Relaxed structures from a DFT study of an N dangling bond (backed by two Si and one Ga) near the interface of Si3N4 on the polar faces of GaN

They can include metastable forms and reference structures, such as a clean host or a free molecule. Learned potentials proposed many of the starting structures, and made any amorphous part.

A reaction's end (Ga75H23N146Si50), relaxed in r2SCAN:
294
Lattice="11.4786 0 0 -0.4415 11.4701 0 -0.2932 -0.2245 23.9293" pbc="T T T"
H 7.235 10.306 0.025
N 10.158 1.234 0.448
N 0.03 6.63 0.548
N 9.181 4.406 0.691
N 1.684 0.435 0.845
N 6.99 1.968 0.801
N 3.836 2.716 0.844
N 0.76 3.569 0.84
N 6.129 4.982 0.769
N 2.165 8.858 0.831
N 10.536 9.637 0.782
N 4.299 11.094 0.786
N 3.055 5.777 0.866
N 8.301 7.356 0.928
N 5.261 8.08 0.894
N 7.414 10.406 1.013
Ga 8.736 2.501 1.252
Ga 10.132 7.84 1.345
Ga 9.229 10.974 1.313
Ga 6.525 0.276 1.449
Ga 0.401 1.681 1.36
Ga 5.688 3.173 1.41
Ga 10.948 4.876 1.421
Ga 4.75 6.263 1.414
Ga 1.782 7.03 1.363
Ga 0.839 10.184 1.384
Ga 3.37 0.904 1.457
Ga 2.581 4.087 1.467
Ga 7.843 5.561 1.462
Ga 3.915 9.34 1.491
Ga 6.996 8.616 1.556
N 0.355 1.742 3.34
N 8.794 2.505 3.271
N 10.966 4.832 3.342
N 1.692 7.088 3.35
N 10.105 7.846 3.307
N 9.218 10.939 3.295
N 6.531 0.198 3.403
N 3.473 0.949 3.409
N 5.652 3.26 3.372
N 2.57 4.002 3.41
N 7.873 5.548 3.382
N 4.814 6.316 3.385
N 3.909 9.365 3.411
N 0.814 10.124 3.36
N 7.001 8.613 3.461
Ga 1.681 0.451 3.988
Ga 10.089 1.238 3.988
Ga 7.011 1.997 3.96
Ga 3.9 2.734 4.032
Ga 0.803 3.511 3.998
Ga 9.21 4.267 3.983
Ga 6.1 5.029 4.021
Ga 3.023 5.806 3.983
Ga -0.052 6.602 4.014
Ga 8.35 7.335 4.012
Ga 2.121 8.86 4.016
Ga 10.528 9.646 3.968
Ga 7.454 10.428 4.002
Ga 5.228 8.082 4.054
Ga 4.343 11.158 4.057
N 7.007 1.988 5.934
N 9.216 4.273 5.936
N 3.022 5.801 5.948
N 10.526 9.644 5.928
N 1.689 0.456 5.965
N 10.091 1.224 5.953
N 3.903 2.74 5.987
N 0.813 3.512 5.955
N 6.114 5.029 5.963
N -0.065 6.581 5.96
N 8.343 7.342 5.952
N 5.227 8.092 5.987
N 2.13 8.871 5.964
N 7.453 10.414 5.955
N 4.343 11.159 6.004
Ga 6.563 0.209 6.598
Ga 3.448 0.964 6.628
Ga 0.377 1.734 6.615
Ga 8.761 2.492 6.589
Ga 5.674 3.242 6.598
Ga 2.579 4.022 6.607
Ga 10.981 4.788 6.591
Ga 7.883 5.551 6.562
Ga 4.784 6.297 6.599
Ga 1.713 7.081 6.593
Ga 10.102 7.874 6.595
Ga 7.004 8.622 6.569
Ga 3.894 9.366 6.605
Ga 0.807 10.144 6.607
Ga 9.217 10.91 6.6
N 8.756 2.497 8.545
N 10.998 4.788 8.543
N 7.88 5.563 8.497
N 4.789 6.284 8.542
N 1.722 7.082 8.533
N 10.109 7.897 8.543
N 6.999 8.624 8.51
N 3.892 9.348 8.542
N 6.555 0.196 8.565
N 3.452 0.96 8.598
N 0.384 1.734 8.587
N 5.67 3.234 8.555
N 2.586 4.013 8.572
N 0.812 10.136 8.575
N 9.218 10.909 8.56
Ga 9.209 4.305 9.126
Ga -0.05 6.6 9.14
Ga 8.334 7.35 9.117
Ga 5.237 8.077 9.138
Ga 1.684 0.432 9.242
Ga 10.085 1.226 9.19
Ga 6.994 1.981 9.204
Ga 3.908 2.754 9.229
Ga 0.838 3.515 9.248
Ga 6.13 5.02 9.164
Ga 3.02 5.801 9.211
Ga 2.135 8.853 9.219
Ga 7.452 10.389 9.173
Ga 4.334 11.117 9.163
Ga 10.54 9.669 9.268
N 9.206 4.347 11.046
N 8.344 7.375 11.029
N 10.068 1.24 11.131
N 6.144 4.984 11.104
N -0.054 6.636 11.056
N 5.255 8.044 11.059
N 7.442 10.389 11.141
N 4.311 11.058 11.117
N 1.689 0.408 11.225
N 6.997 1.96 11.191
N 3.916 2.736 11.222
N 0.84 3.526 11.248
N 3.016 5.798 11.154
N 2.134 8.832 11.165
N 10.537 9.731 11.297
Ga 6.507 0.151 11.675
Ga 3.479 0.915 11.666
Ga 8.793 2.575 11.694
Ga 10.969 4.873 11.658
Ga 7.869 5.626 11.717
Ga 4.809 6.262 11.731
Ga 10.086 7.884 11.736
Ga 6.998 8.581 11.704
Ga 0.351 1.714 11.848
Ga 1.681 7.047 11.837
Ga 3.917 9.218 11.813
Ga 5.697 3.246 11.853
Ga 9.131 10.995 11.858
Ga 2.614 4.061 11.956
Ga 0.887 10.071 11.974
H 3.42 0.195 13.378
H 0.246 1.489 13.383
N 9.007 2.968 13.533
H 2.551 11.009 13.537
N 6.115 -0.108 13.568
N 10.812 5.219 13.587
N 8.096 5.785 13.625
N 5.068 6.133 13.607
N 9.988 7.835 13.633
N 6.975 8.319 13.594
H 4.987 10.601 13.634
H 4.301 1.538 13.665
N 1.403 7.136 13.746
N 4.02 8.659 13.689
N 3.001 4.28 13.814
N 9.037 -0.007 13.933
N 5.718 3.31 13.897
H 0.006 4.557 14.006
N 1.49 9.784 13.954
H 6.662 3.634 14.124
Si 9.177 4.592 14.074
Si 8.383 7.436 14.149
Si 5.426 7.697 14.173
Si -0.211 6.862 14.27
Si 4.615 4.702 14.367
Si 2.461 8.343 14.443
H 0.47 2.656 14.454
H 9.346 10.966 14.47
Si 5.514 1.419 14.553
Si 8.854 1.729 14.678
Si 6.998 11.17 14.674
N 7.242 1.381 15.158
N 0.574 3.397 15.151
Si 2.203 3.91 15.272
Si 0.858 10.566 15.275
N 1.532 0.776 15.513
N 9.214 4.33 15.739
N 10.643 10.647 15.697
N 4.673 0.451 15.93
N 10.099 1.839 15.9
N 3.383 2.729 15.861
N 5.679 7.673 15.896
N 8.46 7.857 15.861
N -0.392 6.795 16.02
N 6.605 10.184 15.966
N 4.708 4.847 16.108
Si 10.626 3.462 16.166
N 2.805 8.042 16.168
Si -0.102 0.807 16.289
Si 3.034 1.163 16.295
H 9.048 5.114 16.355
N 1.954 5.254 16.403
Si 7.028 8.578 16.451
Si 9.796 7.582 16.902
Si 4.371 7.936 16.9
N 1.261 10.001 16.906
Si 5.255 10.86 16.937
Si 4.543 3.351 16.991
H 6.419 2.062 17.074
Si 3.446 5.402 17.213
Si 0.501 5.757 17.153
Si -0.386 10.197 17.318
N 11.073 4.207 17.613
Si 2.502 9.153 17.6
N 4.239 9.576 17.554
N 5.702 2.37 17.732
H 6.804 6.044 17.844
N 2.584 1.351 17.936
N -0.15 0.32 18.014
N 10.281 8.913 17.953
N 9.392 6.43 18.093
N 4.061 6.706 18.112
N 6.856 0.124 18.184
N 3.495 4.004 18.208
N 7.081 8.76 18.165
H 2.035 0.613 18.351
N 0.601 6.747 18.593
H 8.725 2.139 18.684
Si 7.921 5.988 18.8
Si 2.669 2.732 18.941
Si 7.368 10.357 18.888
N 9.638 2.205 19.127
Si 10.058 3.885 19.05
Si 5.915 1.274 19.162
N 8.35 4.423 19.341
N 2.102 8.846 19.344
Si 10.356 0.685 19.429
Si 10.563 6.508 19.375
N 8.975 10.671 19.515
Si 6.498 8.121 19.729
Si 10.102 9.292 19.657
Si 4.272 6.278 19.831
Si 1.601 7.266 19.948
N 4.977 -0.066 19.962
N 1.293 3.024 19.97
N 3.807 2.3 20.129
N 10.924 4.974 20.079
N 5.425 4.901 20.177
N 2.56 5.857 20.279
N 7.495 6.856 20.256
N 9.897 7.764 20.327
N 4.892 7.921 20.289
N 6.637 9.751 20.326
N 6.397 2.473 20.381
Si 7.111 4.038 20.444
N 2.139 0.316 20.515
Si 1.121 4.651 20.616
N -0.033 9.886 20.607
Si 1.714 10.059 20.589
Si 3.772 0.739 20.802
Si 4.891 3.367 20.763
Si 4.778 9.733 20.811
N 10.985 0.935 21.143
Si 1.127 1.596 21.059
H -0.391 10.701 21.121
Si 8.691 7.368 21.478
H 0.161 8.231 21.532
N 0.702 7.367 21.572
N 3.135 9.875 21.685
Si 7.258 10.092 21.924
N 8.361 0.284 22.154
N 7.361 4.302 22.182
N 0.77 4.828 22.326
N 8.204 8.744 22.328
N 4.513 3.637 22.422
N 9.544 6.024 22.371
N 5.528 10.146 22.414
H 7.559 0.824 22.503
N 4.074 0.938 22.48
Si 9.8 1.259 22.504
N 1.672 2.299 22.544
N 10.117 3.033 22.527
H 5.493 6.122 22.573
Si -0.165 6.236 22.653
Si 8.966 4.395 22.843
Si 5.783 4.723 22.948
Si 0.378 3.351 23.047
Si 4.048 10.827 22.964
Si 3.425 2.405 23.051
H 1.93 8.632 23.738
H 10.171 9.397 23.69
H 7.953 7.284 23.846
H 5.006 7.91 23.803

A reaction's end (Ga75H23N146Si50), relaxed in r2SCAN:
294
Lattice="11.4786 0 0 -0.4415 11.4701 0 -0.2932 -0.2245 23.9293" pbc="T T T"
H 7.255 10.307 0.025
N 10.16 1.232 0.45
N 0.031 6.629 0.547
N 9.181 4.404 0.689
N 1.686 0.434 0.845
N 6.993 1.968 0.8
N 3.837 2.715 0.84
N 0.761 3.567 0.84
N 6.13 4.982 0.763
N 2.168 8.859 0.833
N 10.54 9.637 0.785
N 4.302 11.093 0.785
N 3.057 5.779 0.865
N 8.305 7.358 0.929
N 5.265 8.082 0.894
N 7.42 10.407 1.015
Ga 8.738 2.5 1.254
Ga 10.136 7.842 1.349
Ga 9.235 10.975 1.321
Ga 6.529 0.275 1.448
Ga 0.404 1.681 1.362
Ga 5.691 3.174 1.408
Ga 10.949 4.876 1.42
Ga 4.752 6.264 1.411
Ga 1.783 7.032 1.365
Ga 0.843 10.185 1.388
Ga 3.373 0.904 1.458
Ga 2.583 4.088 1.465
Ga 7.844 5.562 1.458
Ga 3.917 9.341 1.494
Ga 6.999 8.617 1.558
N 0.36 1.746 3.34
N 8.8 2.509 3.271
N 10.971 4.837 3.341
N 10.11 7.852 3.312
N 9.225 10.942 3.301
N 6.536 0.201 3.402
N 3.477 0.953 3.408
N 5.657 3.266 3.368
N 2.573 4.008 3.409
N 7.878 5.554 3.379
N 4.817 6.323 3.383
N 1.695 7.096 3.352
N 3.912 9.37 3.414
N 0.819 10.129 3.364
N 7.005 8.617 3.462
Ga 1.685 0.455 3.991
Ga 10.096 1.242 3.994
Ga 7.016 2.002 3.957
Ga 3.904 2.74 4.028
Ga 0.806 3.514 4
Ga 9.214 4.273 3.982
Ga 6.105 5.036 4.018
Ga 3.027 5.813 3.982
Ga -0.048 6.607 4.017
Ga 8.355 7.34 4.015
Ga 2.124 8.867 4.024
Ga 10.536 9.652 3.978
Ga 7.46 10.432 4.005
Ga 5.232 8.089 4.056
Ga 4.347 11.163 4.058
N 7.016 1.996 5.928
N 9.222 4.282 5.933
N 3.027 5.815 5.948
N 10.538 9.655 5.94
N 1.694 0.464 5.966
N 10.102 1.231 5.959
N 3.908 2.752 5.979
N 0.815 3.516 5.957
N 6.121 5.043 5.959
N -0.06 6.59 5.964
N 8.35 7.353 5.956
N 5.232 8.104 5.99
N 2.134 8.885 5.974
N 7.462 10.421 5.957
N 4.349 11.168 6.003
Ga 6.57 0.218 6.594
Ga 3.452 0.976 6.623
Ga 0.388 1.738 6.63
Ga 8.771 2.5 6.585
Ga 5.682 3.253 6.587
Ga 2.582 4.033 6.598
Ga 10.986 4.796 6.592
Ga 7.892 5.562 6.561
Ga 4.79 6.309 6.598
Ga 1.718 7.095 6.597
Ga 10.109 7.885 6.602
Ga 7.01 8.632 6.575
Ga 3.9 9.378 6.613
Ga 0.816 10.16 6.629
Ga 9.224 10.919 6.609
N 8.772 2.506 8.537
N 5.681 3.251 8.537
N 11.003 4.799 8.544
N 7.892 5.576 8.497
N 4.796 6.302 8.545
N 1.725 7.102 8.54
N 7.004 8.636 8.518
N 6.564 0.207 8.553
N 3.455 0.983 8.584
N 0.403 1.734 8.608
N 2.585 4.032 8.557
N 10.118 7.914 8.552
N 3.898 9.368 8.553
N 0.827 10.162 8.608
N 9.226 10.918 8.569
Ga 9.214 4.31 9.128
Ga -0.047 6.61 9.141
Ga 8.342 7.364 9.122
Ga 5.242 8.095 9.143
Ga 10.096 1.235 9.2
Ga 7.005 1.992 9.185
Ga 3.913 2.773 9.206
Ga 0.843 3.524 9.245
Ga 6.14 5.032 9.151
Ga 3.022 5.813 9.198
Ga 2.143 8.87 9.235
Ga 7.457 10.404 9.184
Ga 4.337 11.154 9.16
Ga 1.722 0.453 9.301
Ga 10.551 9.688 9.287
N 9.207 4.348 11.05
N 8.351 7.388 11.036
N 10.079 1.247 11.139
N 6.156 5.008 11.096
N 3.015 5.813 11.142
N -0.053 6.643 11.06
N 5.249 8.063 11.079
N 7.447 10.397 11.148
N 4.304 11.111 11.091
N 7.007 1.977 11.15
N 3.922 2.795 11.165
N 0.839 3.535 11.242
N 2.152 8.843 11.198
N 1.753 0.437 11.317
N 10.555 9.75 11.32
Ga 6.507 0.165 11.699
Ga 8.787 2.572 11.698
Ga 10.967 4.874 11.655
Ga 7.882 5.634 11.715
Ga 4.807 6.263 11.704
Ga 10.094 7.901 11.737
Ga 7.003 8.596 11.711
Ga 3.547 1.005 11.806
Ga 5.701 3.252 11.79
Ga 1.682 7.049 11.823
Ga 3.94 9.297 11.762
Ga 0.36 1.725 11.868
Ga 2.611 4.071 11.929
Ga 9.13 11.01 11.884
Ga 0.909 10.089 12.023
H 0.199 1.529 13.401
H 3.581 11.035 13.411
N 6.116 -0.023 13.517
H 4.101 1.424 13.46
N 8.951 2.948 13.549
H 2.874 10.822 13.537
N 10.787 5.187 13.587
N 8.08 5.772 13.632
N 5.013 6.097 13.596
N 9.995 7.81 13.632
N 6.975 8.27 13.595
N 1.407 7.05 13.744
N 2.961 4.256 13.799
N 4.034 8.638 13.763
N 9.014 -0.008 13.936
N 5.635 3.206 13.853
H -0.021 4.522 14.004
N 1.424 9.689 14.002
H 6.592 3.469 14.108
Si 9.146 4.566 14.081
Si 8.396 7.414 14.152
Si 5.487 7.595 14.2
H 4.245 9.554 14.182
Si -0.225 6.817 14.268
Si 4.569 4.645 14.35
Si 5.52 1.343 14.481
H 0.44 2.645 14.456
Si 2.352 8.27 14.503
H 9.303 10.965 14.494
Si 6.937 11.187 14.62
Si 8.809 1.715 14.713
N 0.548 3.383 15.157
N 7.218 1.379 15.251
Si 2.174 3.892 15.265
Si 0.837 10.544 15.286
N 1.508 0.757 15.496
N 9.198 4.322 15.748
N 10.625 10.631 15.715
N 3.356 2.713 15.841
N 4.633 0.428 15.878
N 10.08 1.829 15.913
N 5.683 7.637 15.912
N 8.461 7.852 15.859
N 6.572 10.165 15.919
N -0.394 6.78 16.019
N 4.7 4.813 16.086
Si 10.606 3.449 16.175
N 2.785 8.017 16.188
Si -0.123 0.794 16.289
Si 3.009 1.146 16.271
H 9.036 5.11 16.361
N 1.947 5.239 16.4
Si 7.027 8.583 16.44
Si 9.796 7.575 16.904
Si 4.364 7.913 16.909
N 1.254 9.998 16.923
Si 5.25 10.855 16.902
H 6.393 2.02 17.039
Si 4.527 3.316 16.972
Si 3.444 5.374 17.205
Si 0.495 5.739 17.157
Si -0.393 10.193 17.333
N 4.23 9.564 17.529
N 11.065 4.196 17.617
Si 2.493 9.149 17.614
N 5.681 2.33 17.709
H 6.802 6.035 17.84
N 2.58 1.331 17.922
N -0.156 0.317 18.021
N 10.28 8.902 17.96
N 9.389 6.422 18.092
N 4.06 6.678 18.106
N 6.843 0.103 18.168
N 3.49 3.979 18.194
N 7.076 8.756 18.154
H 2.041 0.589 18.341
N 0.599 6.735 18.593
H 8.728 2.129 18.665
Si 7.918 5.98 18.798
Si 2.661 2.711 18.932
Si 7.361 10.348 18.881
Si 5.906 1.257 19.144
N 9.627 2.196 19.135
Si 10.052 3.874 19.055
N 8.346 4.415 19.338
Si 10.349 0.677 19.434
Si 10.559 6.499 19.376
N 2.102 8.833 19.351
N 8.967 10.662 19.516
Si 6.494 8.113 19.721
Si 10.096 9.282 19.663
Si 4.271 6.262 19.829
Si 1.599 7.252 19.95
N 4.969 -0.08 19.955
N 1.287 3.011 19.964
N 3.799 2.286 20.124
N 10.92 4.964 20.08
N 5.421 4.888 20.169
N 2.559 5.843 20.276
N 7.491 6.85 20.251
N 9.894 7.753 20.33
N 4.887 7.911 20.277
N 6.632 9.742 20.321
N 6.39 2.459 20.363
Si 7.108 4.021 20.437
N 2.135 0.304 20.515
Si 1.117 4.638 20.614
N -0.038 9.876 20.61
Si 1.71 10.049 20.595
Si 3.769 0.727 20.799
Si 4.886 3.354 20.753
Si 4.773 9.725 20.809
N 10.982 0.925 21.145
Si 1.124 1.586 21.058
H -0.394 10.693 21.123
Si 8.685 7.358 21.477
H 0.161 8.222 21.529
N 0.701 7.357 21.57
N 3.131 9.865 21.687
Si 7.254 10.084 21.92
N 8.358 0.275 22.157
N 7.359 4.287 22.176
N 0.768 4.82 22.324
N 8.198 8.735 22.326
N 4.513 3.627 22.413
N 9.54 6.016 22.371
N 5.525 10.137 22.41
H 7.558 0.813 22.512
N 4.072 0.93 22.476
Si 9.798 1.251 22.507
N 1.67 2.292 22.541
N 10.116 3.025 22.526
H 5.492 6.113 22.561
Si -0.167 6.229 22.653
Si 8.964 4.386 22.84
Si 5.783 4.715 22.941
Si 3.424 2.398 23.048
Si 0.376 3.344 23.046
Si 4.047 10.82 22.964
H 1.933 8.635 23.74
H 10.177 9.399 23.693
H 7.958 7.29 23.847
H 5.01 7.916 23.803

A reaction's end (Ga75H23N146Si50), relaxed in r2SCAN:
294
Lattice="11.4786 0 0 -0.4415 11.4701 0 -0.2932 -0.2245 23.9293" pbc="T T T"
H 7.259 10.306 0.025
N 10.161 1.23 0.45
N 0.032 6.628 0.547
N 9.182 4.402 0.689
N 1.688 0.433 0.845
N 6.994 1.966 0.8
N 3.838 2.713 0.841
N 0.762 3.565 0.84
N 6.131 4.98 0.763
N 2.169 8.857 0.833
N 10.541 9.636 0.786
N 4.303 11.091 0.785
N 3.058 5.777 0.866
N 8.306 7.356 0.929
N 5.266 8.08 0.894
N 7.421 10.405 1.016
Ga 8.739 2.498 1.254
Ga 10.137 7.84 1.349
Ga 9.236 10.973 1.322
Ga 6.53 0.274 1.448
Ga 0.405 1.679 1.362
Ga 5.692 3.172 1.408
Ga 10.95 4.875 1.421
Ga 4.753 6.263 1.412
Ga 1.785 7.03 1.365
Ga 0.844 10.184 1.389
Ga 3.374 0.902 1.458
Ga 2.584 4.087 1.465
Ga 7.846 5.561 1.459
Ga 3.919 9.339 1.495
Ga 7 8.616 1.558
N 0.361 1.744 3.34
N 8.802 2.507 3.271
N 10.972 4.836 3.341
N 10.111 7.851 3.312
N 9.227 10.941 3.302
N 6.537 0.199 3.402
N 3.478 0.951 3.409
N 5.658 3.264 3.369
N 2.574 4.006 3.409
N 7.879 5.553 3.38
N 4.818 6.321 3.383
N 1.697 7.094 3.352
N 3.913 9.368 3.414
N 0.82 10.127 3.364
N 7.006 8.616 3.463
Ga 1.686 0.454 3.992
Ga 10.098 1.241 3.994
Ga 7.018 2 3.957
Ga 3.905 2.739 4.028
Ga 0.807 3.512 4
Ga 9.215 4.271 3.982
Ga 6.106 5.034 4.018
Ga 3.028 5.811 3.982
Ga -0.047 6.605 4.017
Ga 8.356 7.339 4.015
Ga 2.126 8.866 4.024
Ga 10.537 9.65 3.979
Ga 7.461 10.431 4.005
Ga 5.233 8.087 4.057
Ga 4.348 11.161 4.058
N 7.017 1.994 5.928
N 9.223 4.281 5.933
N 3.028 5.813 5.948
N 10.539 9.653 5.94
N 1.695 0.462 5.966
N 10.103 1.229 5.959
N 3.909 2.75 5.979
N 0.816 3.514 5.957
N 6.122 5.041 5.96
N -0.059 6.588 5.965
N 8.351 7.351 5.956
N 5.233 8.103 5.991
N 2.136 8.883 5.974
N 7.463 10.419 5.957
N 4.35 11.167 6.003
Ga 6.571 0.216 6.594
Ga 3.453 0.974 6.624
Ga 0.389 1.736 6.631
Ga 8.773 2.499 6.586
Ga 5.683 3.251 6.587
Ga 2.583 4.032 6.598
Ga 10.987 4.794 6.592
Ga 7.893 5.56 6.561
Ga 4.791 6.307 6.598
Ga 1.719 7.093 6.597
Ga 10.11 7.883 6.602
Ga 7.011 8.63 6.575
Ga 3.901 9.377 6.613
Ga 0.817 10.158 6.629
Ga 9.225 10.917 6.609
N 8.773 2.504 8.537
N 5.682 3.249 8.537
N 11.004 4.797 8.544
N 7.893 5.574 8.497
N 4.797 6.3 8.545
N 1.726 7.1 8.54
N 7.005 8.634 8.518
N 6.566 0.205 8.553
N 3.456 0.981 8.584
N 0.404 1.732 8.609
N 2.586 4.03 8.557
N 10.119 7.913 8.552
N 3.899 9.366 8.553
N 0.828 10.16 8.608
N 9.227 10.917 8.569
Ga 9.216 4.308 9.128
Ga -0.045 6.608 9.141
Ga 8.343 7.362 9.122
Ga 5.243 8.093 9.143
Ga 10.097 1.233 9.2
Ga 7.006 1.991 9.185
Ga 3.915 2.771 9.206
Ga 0.844 3.523 9.245
Ga 6.141 5.031 9.152
Ga 3.023 5.811 9.198
Ga 2.144 8.868 9.235
Ga 7.458 10.402 9.184
Ga 4.338 11.152 9.161
Ga 1.723 0.451 9.301
Ga 10.552 9.687 9.287
N 9.208 4.347 11.05
N 8.352 7.386 11.036
N 10.08 1.245 11.14
N 6.157 5.006 11.096
N 3.016 5.811 11.142
N -0.052 6.641 11.06
N 5.251 8.061 11.079
N 7.449 10.395 11.149
N 4.306 11.109 11.091
N 7.008 1.975 11.15
N 3.923 2.793 11.166
N 0.84 3.533 11.243
N 2.153 8.841 11.198
N 1.754 0.435 11.318
N 10.556 9.748 11.32
Ga 6.509 0.163 11.699
Ga 8.789 2.57 11.699
Ga 10.968 4.872 11.656
Ga 7.883 5.632 11.715
Ga 4.808 6.261 11.704
Ga 10.095 7.899 11.737
Ga 7.004 8.594 11.711
Ga 3.548 1.002 11.806
Ga 5.703 3.25 11.79
Ga 1.683 7.047 11.823
Ga 3.942 9.295 11.762
Ga 0.361 1.723 11.868
Ga 2.612 4.069 11.929
Ga 9.131 11.008 11.884
Ga 0.909 10.087 12.023
H 0.199 1.528 13.401
H 3.582 11.035 13.414
N 6.117 -0.023 13.517
H 4.104 1.423 13.459
N 8.952 2.946 13.549
H 2.876 10.821 13.539
N 10.787 5.186 13.587
N 8.081 5.77 13.632
N 5.014 6.095 13.596
N 9.996 7.808 13.632
N 6.976 8.268 13.595
N 1.408 7.049 13.744
N 2.962 4.254 13.799
N 4.035 8.636 13.763
N 9.015 -0.009 13.937
N 5.636 3.204 13.853
H -0.02 4.521 14.003
N 1.426 9.688 14.002
H 6.594 3.467 14.108
Si 9.147 4.565 14.082
Si 8.397 7.413 14.152
Si 5.488 7.593 14.201
H 4.246 9.551 14.181
Si -0.224 6.816 14.268
Si 4.571 4.643 14.351
Si 5.522 1.343 14.481
H 0.44 2.644 14.456
Si 2.354 8.269 14.503
H 9.305 10.963 14.494
Si 6.938 11.186 14.621
Si 8.81 1.714 14.713
N 0.55 3.382 15.157
N 7.219 1.378 15.252
Si 2.175 3.891 15.265
Si 0.838 10.542 15.286
N 1.509 0.756 15.496
N 9.2 4.321 15.749
N 10.626 10.63 15.714
N 3.357 2.711 15.841
N 4.634 0.427 15.878
N 10.081 1.827 15.913
N 5.684 7.635 15.912
N 8.462 7.851 15.859
N 6.573 10.164 15.919
N -0.393 6.778 16.019
N 4.701 4.812 16.086
Si 10.607 3.447 16.175
N 2.786 8.015 16.188
Si -0.121 0.792 16.289
Si 3.01 1.145 16.271
H 9.037 5.109 16.362
N 1.948 5.237 16.4
Si 7.028 8.582 16.44
Si 9.797 7.574 16.904
Si 4.365 7.911 16.909
N 1.255 9.997 16.923
Si 5.251 10.854 16.902
H 6.395 2.019 17.039
Si 4.528 3.315 16.972
Si 3.445 5.372 17.205
Si 0.496 5.737 17.157
Si -0.393 10.192 17.333
N 4.231 9.563 17.529
N 11.066 4.195 17.617
Si 2.494 9.148 17.614
N 5.682 2.329 17.708
H 6.804 6.034 17.84
N 2.58 1.331 17.922
N -0.155 0.315 18.02
N 10.281 8.9 17.96
N 9.39 6.42 18.093
N 4.062 6.677 18.106
N 6.844 0.101 18.168
N 3.491 3.977 18.194
N 7.077 8.754 18.154
H 2.04 0.589 18.341
N 0.6 6.733 18.594
H 8.728 2.128 18.668
Si 7.919 5.978 18.798
Si 2.662 2.709 18.933
Si 7.362 10.347 18.881
Si 5.908 1.256 19.144
N 9.629 2.194 19.135
Si 10.054 3.873 19.055
N 8.347 4.413 19.338
Si 10.35 0.676 19.433
Si 10.56 6.497 19.376
N 2.103 8.832 19.35
N 8.968 10.66 19.516
Si 6.495 8.112 19.721
Si 10.097 9.28 19.663
Si 4.272 6.261 19.829
Si 1.6 7.251 19.95
N 4.97 -0.081 19.955
N 1.288 3.01 19.965
N 3.8 2.285 20.124
N 10.921 4.962 20.08
N 5.423 4.887 20.169
N 2.56 5.841 20.276
N 7.492 6.849 20.251
N 9.895 7.752 20.33
N 4.888 7.909 20.277
N 6.633 9.741 20.321
N 6.391 2.458 20.363
Si 7.109 4.02 20.437
N 2.136 0.303 20.515
Si 1.118 4.636 20.614
N -0.037 9.875 20.61
Si 1.711 10.048 20.595
Si 3.77 0.726 20.799
Si 4.888 3.352 20.753
Si 4.775 9.724 20.808
N 10.983 0.923 21.145
Si 1.125 1.585 21.058
H -0.393 10.693 21.121
Si 8.686 7.357 21.477
H 0.162 8.22 21.529
N 0.702 7.355 21.57
N 3.133 9.864 21.687
Si 7.255 10.083 21.919
N 8.36 0.274 22.156
N 7.36 4.286 22.176
N 0.769 4.818 22.325
N 8.2 8.735 22.325
N 4.514 3.626 22.414
N 9.542 6.014 22.371
N 5.526 10.135 22.41
H 7.559 0.813 22.507
N 4.074 0.929 22.476
Si 9.799 1.249 22.507
N 1.671 2.291 22.541
N 10.117 3.024 22.526
H 5.493 6.111 22.562
Si -0.166 6.227 22.653
Si 8.965 4.385 22.84
Si 5.784 4.713 22.941
Si 3.425 2.397 23.048
Si 0.377 3.343 23.047
Si 4.048 10.818 22.964
H 1.934 8.633 23.741
H 10.178 9.398 23.694
H 7.96 7.288 23.848
H 5.011 7.914 23.804
